Relaxed structures: R-3m SrCN2(01-12) on I-42d CuGaS2(101)

3 cells of SrCN2(01-12) on 2 of CuGaS2(101), with [01-1-1] along [010]; the film is strained by −1.1% and −4.1% in the plane and +4.2% along its normal. The learned potential PET-MAD placed the film on the substrate, for up to three pairs of terminations. DFT then relaxed up to 6 Å on each side of the interface, with the rest of the substrate held and the rest of the film rigid, and the same atoms of each slab alone.

The interface (18 C, 20 Cu, 20 Ga, 36 N, 40 S and 18 Sr atoms), relaxed in r2SCAN+rVV10:
152
Lattice="5.3055 0 0 0 11.7306 0 0 0 56" pbc="T T F"
S 3.659 1.563 7.219
S 1.006 7.428 7.219
Cu 5.232 0.267 7.773
Cu 2.58 6.132 7.773
Cu 5.001 2.854 8.425
Cu 2.348 8.719 8.425
S 4.074 4.95 8.725
S 1.421 10.816 8.725
Ga 2.738 0.956 9.176
Ga 0.085 6.821 9.176
S 1.361 2.685 9.881
S 4.013 8.55 9.881
Ga 2.645 4.486 10.471
Ga 5.298 10.351 10.471
S 3.971 0.38 11.055
S 1.318 6.245 11.055
Cu 0.001 2.138 11.633
Cu 2.654 8.004 11.633
S 3.982 3.899 12.232
S 1.329 9.764 12.232
Cu 0 5.665 12.823
Cu 2.653 11.53 12.823
S 1.326 1.565 13.413
S 3.979 7.43 13.413
Ga 2.653 3.332 14.006
Ga 0 9.197 14.006
S 1.324 5.098 14.598
S 3.977 10.964 14.598
Ga 0 0.999 15.189
Ga 2.653 6.865 15.189
S 3.979 2.767 15.783
S 1.326 8.632 15.783
Cu 0 4.532 16.372
Cu 2.653 10.397 16.372
S 1.329 0.433 16.964
S 3.982 6.298 16.964
Cu 2.653 2.199 17.555
Cu 0 8.065 17.555
S 1.326 3.964 18.144
S 3.979 9.83 18.144
Ga 2.653 5.732 18.738
Ga 0 11.597 18.738
S 3.977 1.633 19.33
S 1.324 7.498 19.33
Ga 0 3.399 19.921
Ga 2.653 9.264 19.921
S 3.979 5.166 20.515
S 1.326 11.032 20.515
Cu 2.653 1.066 21.104
Cu 0 6.931 21.104
S 1.329 2.832 21.696
S 3.982 8.698 21.696
Cu 2.653 4.599 22.287
Cu 0 10.464 22.287
S 3.979 0.499 22.876
S 1.326 6.364 22.876
Ga 0 2.266 23.47
Ga 2.653 8.131 23.47
S 3.977 4.032 24.062
S 1.324 9.898 24.062
Ga 0.017 5.783 24.643
Ga 2.656 11.671 24.658
S 3.995 7.55 25.234
S 1.32 1.689 25.261
Cu 2.668 3.443 25.849
Cu 5.279 9.347 25.848
S 1.35 5.232 26.399
S 3.96 11.114 26.45
Cu 0.062 1.092 27.089
Cu 2.768 6.911 27.072
S 1.453 8.749 27.48
S 4.019 2.867 27.598
Ga 0.043 4.648 28.181
Ga 2.585 10.626 28.245
Ga 5.001 8.307 28.726
S 3.987 6.357 28.922
S 1.286 0.581 28.955
Ga 2.653 2.383 29.355
S 1.414 4.185 29.857
S 3.982 9.893 29.854
N 3.45 2.093 31.137
C 2.464 2.107 31.927
N 0.833 6.354 32.14
N 1.013 9.756 32.082
Sr 5.018 0.143 32.168
Sr 4.874 4.216 32.264
C 1.98 6.134 32.49
Sr 4.445 8.109 32.504
C 2.106 10.057 32.537
N 1.52 2.137 32.672
N 3.108 5.906 32.939
N 3.181 10.347 33.074
N 0.015 0.278 34.741
N 0.009 4.127 34.773
N 0.061 8.092 34.921
Sr 1.632 6.109 35.322
Sr 1.65 10.062 35.349
C 4.28 0.286 35.399
Sr 1.582 2.197 35.376
C 4.261 4.135 35.411
C 4.287 8.082 35.504
N 3.237 0.304 36.044
N 3.203 4.136 36.029
N 3.181 8.072 36.039
N 1.163 2.165 37.913
N 1.163 6.076 37.913
N 1.163 9.986 37.913
Sr 2.791 0.308 38.579
C 0.137 2.263 38.579
Sr 2.791 4.218 38.579
C 0.137 6.173 38.579
Sr 2.791 8.129 38.579
C 0.137 10.083 38.579
N 4.415 2.357 39.244
N 4.415 6.267 39.244
N 4.415 10.177 39.244
N 2.517 0.21 41.16
N 2.517 4.12 41.16
N 2.517 8.031 41.16
C 1.49 0.308 41.827
Sr 4.144 2.263 41.826
C 1.49 4.218 41.827
Sr 4.144 6.173 41.826
C 1.49 8.128 41.827
Sr 4.144 10.084 41.826
N 0.463 0.402 42.492
N 0.463 4.312 42.492
N 0.463 8.222 42.492
N 3.727 2.303 44.398
N 3.727 6.213 44.398
N 3.727 10.123 44.398
C 2.683 2.304 45.041
C 2.683 6.215 45.041
C 2.683 10.125 45.041
Sr 0.023 0.349 45.071
Sr 0.023 4.26 45.071
Sr 0.023 8.17 45.071
N 1.637 2.304 45.683
N 1.637 6.214 45.683
N 1.637 10.124 45.683
N 4.969 0.349 47.668
N 4.969 4.26 47.668
N 4.969 8.17 47.668
C 3.864 0.349 48.228
Sr 1.281 2.303 48.208
C 3.864 4.26 48.228
Sr 1.281 6.214 48.208
C 3.864 8.17 48.228
Sr 1.281 10.124 48.208
N 2.775 0.347 48.772
N 2.775 4.257 48.772
N 2.775 8.168 48.772

The strained slab of R-3m SrCN2(01-12) alone (18 C, 36 N and 18 Sr atoms), relaxed in r2SCAN+rVV10:
72
Lattice="5.3055 0 0 0 11.7306 0 0 0 30.24" pbc="T T F"
N 4.158 2.214 6.563
N 4.158 6.124 6.563
N 4.158 10.034 6.563
Sr 0.349 0.259 7.124
C 3.07 2.214 7.116
Sr 0.349 4.169 7.124
C 3.07 6.124 7.116
Sr 0.349 8.079 7.124
C 3.07 10.034 7.116
N 1.962 2.214 7.673
N 1.962 6.124 7.673
N 1.962 10.034 7.673
N 0.01 0.259 9.647
N 0.01 4.169 9.647
N 0.01 8.079 9.647
C 4.268 0.261 10.291
Sr 1.623 2.216 10.262
C 4.268 4.171 10.291
Sr 1.623 6.126 10.262
C 4.268 8.081 10.291
Sr 1.623 10.036 10.262
N 3.221 0.263 10.933
N 3.221 4.173 10.933
N 3.221 8.084 10.933
N 1.173 2.164 12.83
N 1.173 6.074 12.83
N 1.173 9.984 12.83
Sr 2.8 0.307 13.496
C 0.146 2.261 13.497
Sr 2.8 4.217 13.496
C 0.146 6.172 13.497
Sr 2.8 8.127 13.496
C 0.146 10.082 13.497
N 4.425 2.355 14.162
N 4.425 6.266 14.162
N 4.425 10.176 14.162
N 2.526 0.209 16.078
N 2.526 4.119 16.078
N 2.526 8.029 16.078
C 1.5 0.306 16.744
Sr 4.154 2.262 16.744
C 1.5 4.216 16.744
Sr 4.154 6.172 16.744
C 1.5 8.127 16.744
Sr 4.154 10.082 16.744
N 0.473 0.4 17.41
N 0.473 4.31 17.41
N 0.473 8.221 17.41
N 3.736 2.301 19.316
N 3.736 6.211 19.316
N 3.736 10.121 19.316
Sr 0.033 0.348 19.989
C 2.692 2.303 19.959
Sr 0.033 4.258 19.989
C 2.692 6.213 19.959
Sr 0.033 8.168 19.989
C 2.692 10.123 19.959
N 1.647 2.302 20.601
N 1.647 6.212 20.601
N 1.647 10.122 20.601
N 4.979 0.348 22.585
N 4.979 4.258 22.585
N 4.979 8.168 22.585
C 3.874 0.348 23.146
Sr 1.29 2.302 23.125
C 3.874 4.258 23.146
Sr 1.29 6.212 23.125
C 3.874 8.168 23.146
Sr 1.29 10.122 23.125
N 2.784 0.346 23.689
N 2.784 4.256 23.689
N 2.784 8.166 23.689

The interface (18 C, 20 Cu, 20 Ga, 36 N, 40 S and 18 Sr atoms), relaxed in r2SCAN+rVV10:
152
Lattice="5.3055 0 0 0 11.7306 0 0 0 56" pbc="T T F"
S 3.98 5.031 7.132
S 1.327 10.896 7.132
S 1.266 2.735 8.119
S 3.919 8.601 8.119
Ga 2.272 0.771 8.257
Ga 4.925 6.636 8.257
Ga 2.645 4.394 8.811
Ga 5.298 10.259 8.811
S 4.054 0.371 9.54
S 1.401 6.236 9.54
Cu 0.099 2.175 10
Cu 2.752 8.04 10
S 3.967 3.873 10.642
S 1.314 9.738 10.642
Cu 5.272 5.646 11.223
Cu 2.62 11.511 11.223
S 1.327 1.569 11.835
S 3.98 7.435 11.835
Ga 2.653 3.332 12.424
Ga 0 9.197 12.424
S 1.324 5.098 13.015
S 3.977 10.964 13.015
Ga 0 0.999 13.607
Ga 2.653 6.865 13.607
S 3.979 2.767 14.2
S 1.326 8.632 14.2
Cu 0 4.532 14.79
Cu 2.653 10.397 14.79
S 1.329 0.433 15.381
S 3.982 6.298 15.381
Cu 2.653 2.199 15.973
Cu 0 8.065 15.973
S 1.326 3.964 16.562
S 3.979 9.83 16.562
Ga 2.653 5.732 17.156
Ga 0 11.597 17.156
S 3.977 1.633 17.747
S 1.324 7.498 17.747
Ga 0 3.399 18.339
Ga 2.653 9.264 18.339
S 3.979 5.166 18.932
S 1.326 11.032 18.932
Cu 2.653 1.066 19.522
Cu 0 6.931 19.522
S 1.329 2.832 20.113
S 3.982 8.698 20.113
Cu 2.653 4.599 20.705
Cu 0 10.464 20.705
S 3.979 0.499 21.294
S 1.326 6.364 21.294
Ga 0 2.266 21.888
Ga 2.653 8.131 21.888
S 3.977 4.032 22.479
S 1.324 9.898 22.479
Ga 0 5.798 23.07
Ga 2.653 11.664 23.07
S 1.326 1.701 23.664
S 3.979 7.566 23.664
Cu 2.653 3.466 24.253
Cu 0 9.331 24.253
S 1.333 5.229 24.845
S 4.001 11.101 24.838
Cu 2.639 7.002 25.438
Cu 0.035 1.122 25.46
S 4.022 2.899 25.993
S 1.304 8.774 26.013
Ga 0.031 4.643 26.643
Ga 2.66 10.505 26.588
S 1.429 0.59 27.186
S 4.004 6.438 27.172
Ga 2.818 2.328 27.843
Ga 0.02 8.207 27.838
S 1.429 4.082 28.402
S 3.923 9.986 28.439
Cu 5.114 0.164 28.594
Cu 2.333 6.135 28.566
S 3.997 1.762 29.672
S 1.061 7.562 29.662
Cu 2.23 9.51 29.775
Cu 0.713 2.667 29.929
N 1.732 10.02 31.6
N 1.561 2.195 31.669
N 1.854 5.844 32.091
Sr 3.226 0.18 32.191
Sr 3.376 3.956 32.198
Sr 3.303 7.861 32.214
C 0.638 9.962 32.169
C 0.563 2.077 32.392
C 0.707 5.89 32.486
N 4.873 9.917 32.76
N 4.842 5.945 32.88
N 4.862 1.959 33.064
N 2.829 0.07 34.742
N 2.844 3.937 34.765
N 2.858 7.967 34.751
C 1.801 0.077 35.418
C 1.8 3.969 35.414
Sr 4.414 5.941 35.425
C 1.812 7.932 35.4
Sr 4.477 9.873 35.405
Sr 4.415 2.033 35.517
N 0.776 0.085 36.097
N 0.761 4.002 36.074
N 0.771 7.9 36.054
N 4.033 1.981 37.995
N 4.033 5.891 37.995
N 4.033 9.801 37.995
Sr 0.355 0.124 38.661
C 3.007 2.079 38.661
Sr 0.355 4.034 38.661
C 3.007 5.989 38.661
Sr 0.355 7.944 38.661
C 3.007 9.899 38.661
N 1.98 2.172 39.326
N 1.98 6.083 39.326
N 1.98 9.993 39.326
N 0.081 0.026 41.242
N 0.081 3.936 41.242
N 0.081 7.846 41.242
C 4.36 0.123 41.909
Sr 1.709 2.079 41.908
C 4.36 4.034 41.909
Sr 1.709 5.989 41.908
C 4.36 7.944 41.909
Sr 1.709 9.899 41.908
N 3.333 0.217 42.574
N 3.333 4.128 42.574
N 3.333 8.038 42.574
N 1.291 2.118 44.48
N 1.291 6.028 44.48
N 1.291 9.938 44.48
C 0.247 2.12 45.123
C 0.247 6.03 45.123
C 0.247 9.94 45.123
Sr 2.893 0.165 45.153
Sr 2.893 4.075 45.153
Sr 2.893 7.985 45.153
N 4.507 2.119 45.765
N 4.507 6.029 45.765
N 4.507 9.94 45.765
N 2.534 0.165 47.75
N 2.534 4.075 47.75
N 2.534 7.985 47.75
C 1.429 0.165 48.31
Sr 4.151 2.119 48.289
C 1.429 4.075 48.31
Sr 4.151 6.029 48.289
C 1.429 7.985 48.31
Sr 4.151 9.939 48.289
N 0.339 0.163 48.853
N 0.339 4.073 48.853
N 0.339 7.983 48.853
